Relaxed structures from a DFT study of SiI2 adsorbed on Si/Ti-terminated C54-TiSi2(131) (axes a < b < c)

They can include metastable forms and reference structures, such as a clean host or a free molecule. Learned potentials proposed many of the starting structures, and made any amorphous part.

A slab (I2Si49Ti24), relaxed in rev-vdW-DF2 with the first 36 atoms held:
75
Lattice="11.2998 0 0 -0.3276 9.7828 0 0 0 25" pbc="T T F"
Ti 2.534 0.134 6.02
Si -0.004 1.211 6
Si 8.731 2.317 6.04
Ti 6.192 3.394 6.02
Si 3.653 4.472 6
Si 1.088 5.578 6.04
Ti 9.849 6.655 6.02
Si 7.311 7.733 6
Si 4.746 8.839 6.04
Si 6.667 0.95 6.575
Si 4.103 2.057 6.615
Ti 1.564 3.134 6.596
Si 10.325 4.211 6.575
Si 7.76 5.317 6.615
Ti 5.221 6.395 6.596
Si 2.682 7.472 6.575
Si 0.117 8.578 6.615
Ti 8.879 9.656 6.596
Si 4.083 0.167 8.302
Si 1.518 1.274 8.342
Ti 10.279 2.351 8.322
Si 7.74 3.428 8.302
Si 5.175 4.535 8.342
Ti 2.636 5.612 8.322
Si 0.098 6.689 8.302
Si 8.832 7.796 8.342
Ti 6.294 8.873 8.322
Si 8.189 1.013 8.918
Ti 5.651 2.09 8.898
Si 3.112 3.168 8.878
Si 0.547 4.274 8.918
Ti 9.308 5.351 8.898
Si 6.769 6.428 8.878
Si 4.204 7.535 8.918
Ti 1.666 8.612 8.898
Si 10.427 9.69 8.878
Si 0.521 2.371 10.632
Si 4.163 5.661 10.613
Si 7.832 8.935 10.612
Si 5.588 0.256 10.686
Ti 3.054 1.327 10.668
Si 9.246 3.517 10.688
Ti 6.693 4.605 10.69
Si 1.608 6.776 10.69
Ti 10.382 7.83 10.659
Si 7.172 2.145 11.118
Ti 2.089 4.301 11.179
Si 10.875 5.378 11.233
Si 8.284 6.523 11.235
Ti 5.758 7.572 11.152
Si 3.253 8.652 11.172
Si 0.653 9.732 11.239
Ti 9.72 1.054 11.328
Si 4.584 3.275 11.267
Ti 7.172 0.282 12.901
Si 4.702 1.289 12.89
Ti 10.785 3.487 12.917
Ti 3.137 6.807 12.886
Si 0.698 7.798 12.914
Si 9.205 8.796 12.884
Si 2.058 2.52 12.987
Si 8.202 4.772 13.05
Si 5.593 5.796 12.951
Si 8.44 2.449 13.292
Si 0.268 0.991 13.374
Ti 6.096 3.353 13.431
Si 3.588 4.347 13.507
Si 1.135 5.299 13.515
Si 7.175 7.567 13.526
Si 4.81 8.595 13.473
Ti 9.908 6.509 13.637
Ti 2.277 9.759 13.564
Si 9.556 0.814 14.536
I 2.464 0.089 16.167
I 9.975 6.946 16.206

A slab (I2Si49Ti24), relaxed in rev-vdW-DF2 with the first 36 atoms held:
75
Lattice="11.2998 0 0 -0.3276 9.7828 0 0 0 25" pbc="T T F"
Ti 2.534 0.134 6.02
Si -0.004 1.211 6
Si 8.731 2.317 6.04
Ti 6.192 3.394 6.02
Si 3.653 4.472 6
Si 1.088 5.578 6.04
Ti 9.849 6.655 6.02
Si 7.311 7.733 6
Si 4.746 8.839 6.04
Si 6.667 0.95 6.575
Si 4.103 2.057 6.615
Ti 1.564 3.134 6.596
Si 10.325 4.211 6.575
Si 7.76 5.317 6.615
Ti 5.221 6.395 6.596
Si 2.682 7.472 6.575
Si 0.117 8.578 6.615
Ti 8.879 9.656 6.596
Si 4.083 0.167 8.302
Si 1.518 1.274 8.342
Ti 10.279 2.351 8.322
Si 7.74 3.428 8.302
Si 5.175 4.535 8.342
Ti 2.636 5.612 8.322
Si 0.098 6.689 8.302
Si 8.832 7.796 8.342
Ti 6.294 8.873 8.322
Si 8.189 1.013 8.918
Ti 5.651 2.09 8.898
Si 3.112 3.168 8.878
Si 0.547 4.274 8.918
Ti 9.308 5.351 8.898
Si 6.769 6.428 8.878
Si 4.204 7.535 8.918
Ti 1.666 8.612 8.898
Si 10.427 9.69 8.878
Si 0.511 2.384 10.619
Ti 6.715 4.584 10.645
Si 4.174 5.656 10.611
Si 7.831 8.901 10.623
Si 5.593 0.271 10.687
Ti 3.042 1.337 10.684
Si 9.259 3.51 10.674
Si 1.621 6.78 10.685
Ti 10.362 7.848 10.694
Ti 9.727 1.024 11.224
Si 7.222 2.164 11.209
Ti 2.092 4.297 11.18
Si 10.893 5.388 11.161
Ti 5.74 7.576 11.222
Si 3.239 8.68 11.175
Si 0.945 0.005 11.286
Si 4.619 3.267 11.266
Si 8.271 6.505 11.315
Ti 7.131 0.311 12.882
Si 4.673 1.332 12.939
Ti 10.796 3.535 12.888
Si 8.347 4.542 12.92
Si 5.629 5.694 12.866
Ti 3.17 6.813 12.897
Si 0.732 7.808 12.888
Si 1.962 2.477 12.959
Si 9.261 8.946 13.029
Ti 2.541 0.019 13.453
Si 11.244 1.028 13.485
Si 8.766 2.1 13.537
Ti 6.208 3.311 13.545
Si 3.574 4.303 13.464
Si 1.148 5.348 13.498
Ti 9.943 6.46 13.462
Si 4.693 8.718 13.5
Si 7.111 7.667 13.572
Si 8.145 6.348 15.272
I 6.63 4.357 16.146
I 8.258 7.824 17.325

A slab (I2Si49Ti24), relaxed in rev-vdW-DF2 with the first 36 atoms held:
75
Lattice="11.2998 0 0 -0.3276 9.7828 0 0 0 25" pbc="T T F"
Ti 2.534 0.134 6.02
Si -0.004 1.211 6
Si 8.731 2.317 6.04
Ti 6.192 3.394 6.02
Si 3.653 4.472 6
Si 1.088 5.578 6.04
Ti 9.849 6.655 6.02
Si 7.311 7.733 6
Si 4.746 8.839 6.04
Si 6.667 0.95 6.575
Si 4.103 2.057 6.615
Ti 1.564 3.134 6.596
Si 10.325 4.211 6.575
Si 7.76 5.317 6.615
Ti 5.221 6.395 6.596
Si 2.682 7.472 6.575
Si 0.117 8.578 6.615
Ti 8.879 9.656 6.596
Si 4.083 0.167 8.302
Si 1.518 1.274 8.342
Ti 10.279 2.351 8.322
Si 7.74 3.428 8.302
Si 5.175 4.535 8.342
Ti 2.636 5.612 8.322
Si 0.098 6.689 8.302
Si 8.832 7.796 8.342
Ti 6.294 8.873 8.322
Si 8.189 1.013 8.918
Ti 5.651 2.09 8.898
Si 3.112 3.168 8.878
Si 0.547 4.274 8.918
Ti 9.308 5.351 8.898
Si 6.769 6.428 8.878
Si 4.204 7.535 8.918
Ti 1.666 8.612 8.898
Si 10.427 9.69 8.878
Si 0.512 2.386 10.62
Si 4.18 5.657 10.632
Si 7.843 8.896 10.625
Si 5.591 0.258 10.671
Ti 3.04 1.333 10.664
Si 9.262 3.513 10.682
Ti 6.705 4.585 10.682
Si 1.621 6.775 10.681
Ti 10.378 7.835 10.65
Ti 9.732 1.034 11.208
Si 7.202 2.151 11.19
Ti 2.083 4.301 11.191
Si 10.885 5.399 11.182
Si 3.241 8.673 11.188
Si 4.607 3.264 11.266
Si 8.281 6.509 11.285
Ti 5.746 7.568 11.265
Si 0.621 9.78 11.271
Ti 7.139 0.254 12.871
Si 4.638 1.323 12.887
Ti 10.805 3.536 12.889
Si 8.323 4.528 12.934
Ti 3.152 6.801 12.897
Si 0.692 7.796 12.889
Si 9.327 8.966 12.944
Si 1.992 2.481 12.969
Si 5.631 5.705 12.975
Ti 2.531 0.014 13.444
Si -0.002 1.03 13.447
Si 8.822 2.095 13.474
Ti 6.183 3.26 13.548
Si 3.583 4.322 13.469
Si 1.116 5.362 13.528
Ti 9.875 6.503 13.456
Si 7.387 7.513 13.47
Si 4.654 8.721 13.488
Si 7.564 0.814 15.188
I 6.408 3.018 16.304
I 8.972 0.061 17.114

A slab (I2Si49Ti24), relaxed in rev-vdW-DF2 with the first 36 atoms held:
75
Lattice="11.2998 0 0 -0.3276 9.7828 0 0 0 25" pbc="T T F"
Ti 2.534 0.134 6.02
Si -0.004 1.211 6
Si 8.731 2.317 6.04
Ti 6.192 3.394 6.02
Si 3.653 4.472 6
Si 1.088 5.578 6.04
Ti 9.849 6.655 6.02
Si 7.311 7.733 6
Si 4.746 8.839 6.04
Si 6.667 0.95 6.575
Si 4.103 2.057 6.615
Ti 1.564 3.134 6.596
Si 10.325 4.211 6.575
Si 7.76 5.317 6.615
Ti 5.221 6.395 6.596
Si 2.682 7.472 6.575
Si 0.117 8.578 6.615
Ti 8.879 9.656 6.596
Si 4.083 0.167 8.302
Si 1.518 1.274 8.342
Ti 10.279 2.351 8.322
Si 7.74 3.428 8.302
Si 5.175 4.535 8.342
Ti 2.636 5.612 8.322
Si 0.098 6.689 8.302
Si 8.832 7.796 8.342
Ti 6.294 8.873 8.322
Si 8.189 1.013 8.918
Ti 5.651 2.09 8.898
Si 3.112 3.168 8.878
Si 0.547 4.274 8.918
Ti 9.308 5.351 8.898
Si 6.769 6.428 8.878
Si 4.204 7.535 8.918
Ti 1.666 8.612 8.898
Si 10.427 9.69 8.878
Si 0.519 2.411 10.615
Si 4.168 5.676 10.606
Si 5.589 0.243 10.7
Ti 3.041 1.343 10.654
Si 9.258 3.509 10.691
Ti 6.72 4.565 10.689
Si 1.591 6.784 10.687
Ti 10.355 7.863 10.684
Si 7.822 8.897 10.657
Ti 9.748 1.028 11.12
Si 10.886 5.408 11.15
Si 3.184 8.661 11.117
Si 7.198 2.094 11.199
Si 4.608 3.272 11.192
Ti 2.09 4.334 11.2
Si 0.948 0.02 11.274
Si 8.28 6.484 11.257
Ti 5.743 7.548 11.356
Si 4.487 1.518 12.912
Si 1.963 2.519 12.943
Ti 10.815 3.586 12.879
Si 5.515 5.475 12.921
Ti 3.199 6.8 12.888
Si 0.71 7.843 12.9
Ti 7.106 0.308 13.029
Si 8.338 4.572 12.991
Si 9.4 9.07 13.011
Si 8.854 2.123 13.34
Si 4.454 8.97 13.262
Ti 9.931 6.504 13.411
Si 7.611 7.552 13.422
Si 11.202 1.128 13.461
Si 1.112 5.433 13.514
Ti 2.443 0.095 13.59
Ti 6.274 3.154 13.58
Si 3.473 4.322 13.625
Si 5.567 7.334 14.505
I 6.531 1.505 15.756
I 2.523 0.096 16.19

A slab (I2Si49Ti24), relaxed in rev-vdW-DF2 with the first 36 atoms held:
75
Lattice="11.2998 0 0 -0.3276 9.7828 0 0 0 25" pbc="T T F"
Ti 2.534 0.134 6.02
Si -0.004 1.211 6
Si 8.731 2.317 6.04
Ti 6.192 3.394 6.02
Si 3.653 4.472 6
Si 1.088 5.578 6.04
Ti 9.849 6.655 6.02
Si 7.311 7.733 6
Si 4.746 8.839 6.04
Si 6.667 0.95 6.575
Si 4.103 2.057 6.615
Ti 1.564 3.134 6.596
Si 10.325 4.211 6.575
Si 7.76 5.317 6.615
Ti 5.221 6.395 6.596
Si 2.682 7.472 6.575
Si 0.117 8.578 6.615
Ti 8.879 9.656 6.596
Si 4.083 0.167 8.302
Si 1.518 1.274 8.342
Ti 10.279 2.351 8.322
Si 7.74 3.428 8.302
Si 5.175 4.535 8.342
Ti 2.636 5.612 8.322
Si 0.098 6.689 8.302
Si 8.832 7.796 8.342
Ti 6.294 8.873 8.322
Si 8.189 1.013 8.918
Ti 5.651 2.09 8.898
Si 3.112 3.168 8.878
Si 0.547 4.274 8.918
Ti 9.308 5.351 8.898
Si 6.769 6.428 8.878
Si 4.204 7.535 8.918
Ti 1.666 8.612 8.898
Si 10.427 9.69 8.878
Ti 3.034 1.333 10.633
Si 0.514 2.395 10.629
Si 4.177 5.665 10.628
Si 7.833 8.9 10.639
Si 5.597 0.243 10.666
Si 9.254 3.512 10.681
Ti 6.707 4.569 10.681
Si 1.614 6.781 10.688
Ti 10.368 7.844 10.664
Ti 9.743 1.036 11.193
Si 7.223 2.121 11.191
Ti 2.093 4.31 11.188
Si 10.886 5.401 11.178
Si 3.221 8.678 11.203
Si 0.949 0.003 11.292
Si 4.6 3.273 11.253
Si 8.274 6.508 11.276
Ti 5.74 7.563 11.283
Si 4.583 1.329 12.758
Ti 7.123 0.255 12.928
Ti 10.789 3.548 12.892
Si 8.328 4.524 12.924
Ti 3.165 6.808 12.909
Si 0.695 7.809 12.902
Si 1.984 2.49 12.963
Si 5.634 5.665 12.982
Si 9.341 8.986 12.957
Si 7.365 7.502 13.432
Ti 2.532 0.029 13.531
Si 11.254 1.063 13.484
Si 8.763 2.102 13.474
Ti 6.196 3.173 13.513
Si 3.585 4.3 13.534
Si 1.127 5.36 13.524
Ti 9.875 6.506 13.451
Si 4.697 8.731 13.552
Si 5.855 1.133 15.116
I 3.359 0.62 16.119
I 7.237 0.684 17.191
